Relaxed surfaces of GdIr2 (Fd-3m)

Miller indices refer to the conventional cell with roughly a = 7.5 Å. A slab's termination, or an adsorbate's site, needn't be the most stable one. Unless it was free, the lattice is the bulk crystal's, which may come from another functional.

A (111) slab (8 Gd and 16 Ir atoms, net moment 56.8 μB), relaxed in RPBE:
24
Lattice="5.4114 0 0 0 9.3728 0 0 0 24.2167" pbc="T T F"
Ir 4.059 2.282 7.814
Gd 1.353 3.637 8.25
Gd 4.059 8.752 8.381
Ir 4.059 3.944 9.857
Ir 0.022 6.274 9.894
Ir 2.683 6.274 9.894
Ir 2.709 1.555 10.003
Ir 5.408 1.555 10.003
Ir 1.353 8.575 9.963
Gd 1.353 3.903 11.556
Gd 4.059 8.596 11.629
Ir 4.059 5.515 12.053
Ir 1.353 0.733 12.164
Gd 1.353 7.025 12.588
Gd 4.059 2.345 12.661
Ir 0.003 4.694 14.213
Ir 2.703 4.694 14.213
Ir 4.059 7.046 14.254
Ir 2.728 9.347 14.323
Ir 5.389 9.347 14.323
Ir 1.353 2.305 14.36
Gd 1.353 6.869 15.836
Gd 4.059 2.612 15.967
Ir 1.353 3.966 16.403

A (111) slab with CO added as an adsorbate (1 C, 16 Gd, 32 Ir and 1 O atoms, net moment 112.7 μB), relaxed in RPBE with the first 26 atoms held:
50
Lattice="5.4114 9.3728 0 -5.4114 9.3728 0 0 0 24.2167" pbc="T T F"
Ir -1.353 11.655 6.564
Ir 4.059 11.655 6.564
Gd 1.353 3.637 7
Gd 1.353 13.01 7
Gd -1.353 8.752 7.131
Gd 4.059 8.752 7.131
Ir -1.353 3.944 8.607
Ir -2.728 6.274 8.644
Ir 0.022 6.274 8.644
Ir 2.683 6.274 8.644
Ir -1.353 13.316 8.607
Ir 0.022 15.647 8.644
Ir -4.059 8.575 8.713
Ir 1.353 8.575 8.713
Ir -0.003 1.555 8.753
Ir -2.703 10.928 8.753
Ir -0.003 10.928 8.753
Ir 2.709 10.928 8.753
Gd 1.353 3.903 10.306
Gd 1.353 13.276 10.306
Gd -1.353 8.596 10.379
Gd 4.059 8.596 10.379
Ir -1.353 5.515 10.803
Ir -1.353 14.888 10.803
Ir -4.059 10.106 10.914
Ir 1.353 10.106 10.914
Gd 1.353 7.039 11.338
Gd 1.353 16.397 11.335
Gd -1.341 11.715 11.413
Gd 4.047 11.714 11.413
Ir -2.708 4.696 12.973
Ir 0.01 4.7 12.954
Ir 2.696 4.7 12.953
Ir -1.36 7.052 13.002
Ir 4.065 7.052 13.003
Ir 0.002 14.069 12.973
Ir -0.022 9.349 13.072
Ir 2.727 9.349 13.072
Ir -2.686 9.355 13.077
Ir 5.392 9.355 13.077
Ir -4.059 11.706 13.061
Ir 1.353 11.676 13.119
Gd 1.353 6.845 14.599
Gd 1.353 16.276 14.591
Gd -1.284 2.614 14.726
Gd -1.422 11.989 14.727
Ir 1.353 13.346 15.138
Ir 1.353 3.97 15.252
C 1.354 4.043 17.095
O 1.355 4.085 18.279

A (111) slab with CO added as an adsorbate (1 C, 16 Gd, 32 Ir and 1 O atoms, net moment 112.8 μB), relaxed in RPBE with the first 26 atoms held:
50
Lattice="5.4114 9.3728 0 -5.4114 9.3728 0 0 0 24.2167" pbc="T T F"
Ir -1.353 11.655 6.564
Ir 4.059 11.655 6.564
Gd 1.353 3.637 7
Gd 1.353 13.01 7
Gd -1.353 8.752 7.131
Gd 4.059 8.752 7.131
Ir -1.353 3.944 8.607
Ir -2.728 6.274 8.644
Ir 0.022 6.274 8.644
Ir 2.683 6.274 8.644
Ir -1.353 13.316 8.607
Ir 0.022 15.647 8.644
Ir -4.059 8.575 8.713
Ir 1.353 8.575 8.713
Ir -0.003 1.555 8.753
Ir -2.703 10.928 8.753
Ir -0.003 10.928 8.753
Ir 2.709 10.928 8.753
Gd 1.353 3.903 10.306
Gd 1.353 13.276 10.306
Gd -1.353 8.596 10.379
Gd 4.059 8.596 10.379
Ir -1.353 5.515 10.803
Ir -1.353 14.888 10.803
Ir -4.059 10.106 10.914
Ir 1.353 10.106 10.914
Gd 1.352 7.036 11.343
Gd 1.353 16.391 11.338
Gd -1.352 2.353 11.415
Gd -1.355 11.724 11.416
Ir 0.017 4.707 12.941
Ir 2.688 4.706 12.94
Ir -2.71 4.709 12.973
Ir -1.351 7.053 13.01
Ir 4.056 7.052 13.011
Ir 0.003 14.082 12.974
Ir -2.679 9.365 13.064
Ir -0.026 9.363 13.073
Ir 2.731 9.363 13.073
Ir 5.384 9.365 13.064
Ir 1.352 11.687 13.1
Ir -4.059 11.677 13.184
Gd 1.356 6.975 14.624
Gd 1.35 16.272 14.591
Gd -1.354 2.601 14.729
Gd -1.356 11.976 14.73
Ir 1.353 13.348 15.147
Ir 1.351 3.955 15.216
C 1.358 5.14 16.611
O 1.366 6.212 17.192
